Relaxed structures: Fm-3m BaF2(110) on Fm-3m RbH(100)

2 cells of BaF2(110) on 3 of RbH(100), with [1-10] along [011]; the film is strained by +2.7% and −3.2% in the plane and +0.1% along its normal. The learned potential PET-MAD placed the film on the substrate, for up to three pairs of terminations. DFT then relaxed up to 6 Å on each side of the interface, with the rest of the substrate held and the rest of the film rigid, and the same atoms of each slab alone.

The interface (18 Ba, 36 F, 21 H and 21 Rb atoms), relaxed in r2SCAN+rVV10:
96
Lattice="4.2148 0 0 0 12.6445 0 0 0 51.2" pbc="T T F"
H 2.102 2.103 6.625
Rb 4.214 4.213 6.551
H 2.102 6.318 6.625
Rb 4.214 8.428 6.551
H 2.102 10.533 6.625
Rb 4.214 12.643 6.551
H 4.213 0.002 9.516
Rb 2.117 2.116 9.531
H 4.213 4.217 9.516
Rb 2.117 6.33 9.531
H 4.213 8.431 9.516
Rb 2.117 10.545 9.531
Rb 0 0 12.511
H 2.107 2.107 12.511
Rb 0 4.215 12.511
H 2.107 6.322 12.511
Rb 0 8.43 12.511
H 2.107 10.537 12.511
H 0 0 15.491
Rb 2.107 2.107 15.491
H 0 4.215 15.491
Rb 2.107 6.322 15.491
H 0 8.43 15.491
Rb 2.107 10.537 15.491
Rb 0 0 18.472
H 2.107 2.107 18.472
Rb 0 4.215 18.472
H 2.107 6.322 18.472
Rb 0 8.43 18.472
H 2.107 10.537 18.472
Rb 2.118 6.321 21.298
H 0.01 4.206 21.396
H 0.01 8.437 21.393
Rb 2.116 2.09 21.547
Rb 2.118 10.555 21.542
H 0.01 12.642 21.595
H 2.134 6.317 24.14
Rb 0.029 4.434 24.301
Rb 0.025 8.2 24.289
H 2.137 2.292 24.611
H 2.134 10.326 24.609
Rb 0.023 12.623 24.877
F 0.041 4.568 27.129
F 0.036 8.017 27.124
F 0.04 1.504 27.235
F 0.036 11.079 27.231
Ba 2.148 3.035 27.291
Ba 2.142 9.548 27.287
Ba 0.041 6.292 29.222
F 2.149 4.688 29.347
F 2.148 7.896 29.344
F 2.148 1.561 29.422
F 2.147 11.016 29.421
Ba 0.04 12.612 29.397
F 0.043 4.763 31.512
F 0.043 7.816 31.511
F 0.043 1.545 31.567
Ba 2.149 3.161 31.567
Ba 2.149 9.418 31.566
F 0.043 11.034 31.566
F 2.151 1.566 33.734
F 2.154 4.69 33.735
Ba 0.045 6.289 33.734
F 2.151 7.888 33.734
F 2.154 11.012 33.735
Ba 0.045 12.611 33.734
F 0.046 1.529 35.913
Ba 2.152 3.128 35.912
F 0.044 4.727 35.912
F 0.046 7.851 35.913
Ba 2.152 9.45 35.912
F 0.044 11.049 35.912
F 2.151 1.566 38.09
F 2.154 4.69 38.091
Ba 0.045 6.289 38.091
F 2.151 7.888 38.09
F 2.154 11.012 38.091
Ba 0.045 12.611 38.091
F 0.045 1.514 40.29
Ba 2.151 3.128 40.255
F 0.045 4.741 40.29
F 0.045 7.836 40.29
Ba 2.151 9.45 40.255
F 0.045 11.063 40.29
F 2.151 1.584 42.45
F 2.153 4.673 42.449
F 2.151 7.907 42.45
F 2.153 10.995 42.449
Ba 0.043 6.289 42.542
Ba 0.043 12.612 42.542
Ba 2.152 3.127 44.514
Ba 2.152 9.449 44.514
F 0.048 1.638 44.623
F 0.046 4.616 44.613
F 0.048 7.96 44.623
F 0.046 10.938 44.613

The strained slab of Fm-3m BaF2(110) alone (18 Ba and 36 F atoms), relaxed in r2SCAN+rVV10:
54
Lattice="4.2148 0 0 0 12.6445 0 0 0 30.72" pbc="T T F"
F 0.058 1.637 6.65
F 0.056 4.615 6.659
F 0.058 7.96 6.65
F 0.056 10.938 6.659
Ba 2.162 3.126 6.758
Ba 2.162 9.448 6.758
Ba 0.053 6.288 8.73
Ba 0.053 12.61 8.73
F 2.161 1.583 8.823
F 2.163 4.672 8.823
F 2.161 7.905 8.823
F 2.163 10.994 8.823
F 0.055 1.512 10.983
Ba 2.161 3.126 11.017
F 0.055 4.74 10.983
F 0.055 7.835 10.983
Ba 2.161 9.449 11.017
F 0.055 11.062 10.983
F 2.162 1.563 13.181
F 2.164 4.687 13.182
Ba 0.055 6.287 13.182
F 2.162 7.886 13.181
F 2.164 11.009 13.182
Ba 0.055 12.609 13.182
F 0.056 1.526 15.36
Ba 2.163 3.125 15.36
F 0.054 4.724 15.359
F 0.056 7.848 15.36
Ba 2.163 9.448 15.36
F 0.054 11.047 15.359
F 2.162 1.563 17.537
F 2.164 4.687 17.538
Ba 0.055 6.287 17.538
F 2.162 7.886 17.537
F 2.164 11.009 17.538
Ba 0.055 12.609 17.538
F 0.055 1.512 19.737
Ba 2.161 3.125 19.702
F 0.055 4.739 19.737
F 0.055 7.834 19.737
Ba 2.161 9.447 19.702
F 0.055 11.061 19.737
F 2.161 1.582 21.897
F 2.163 4.67 21.896
F 2.161 7.904 21.897
F 2.163 10.993 21.896
Ba 0.053 6.287 21.99
Ba 0.053 12.609 21.99
Ba 2.163 3.124 23.962
Ba 2.163 9.447 23.962
F 0.058 1.636 24.07
F 0.056 4.614 24.06
F 0.058 7.958 24.07
F 0.056 10.936 24.06
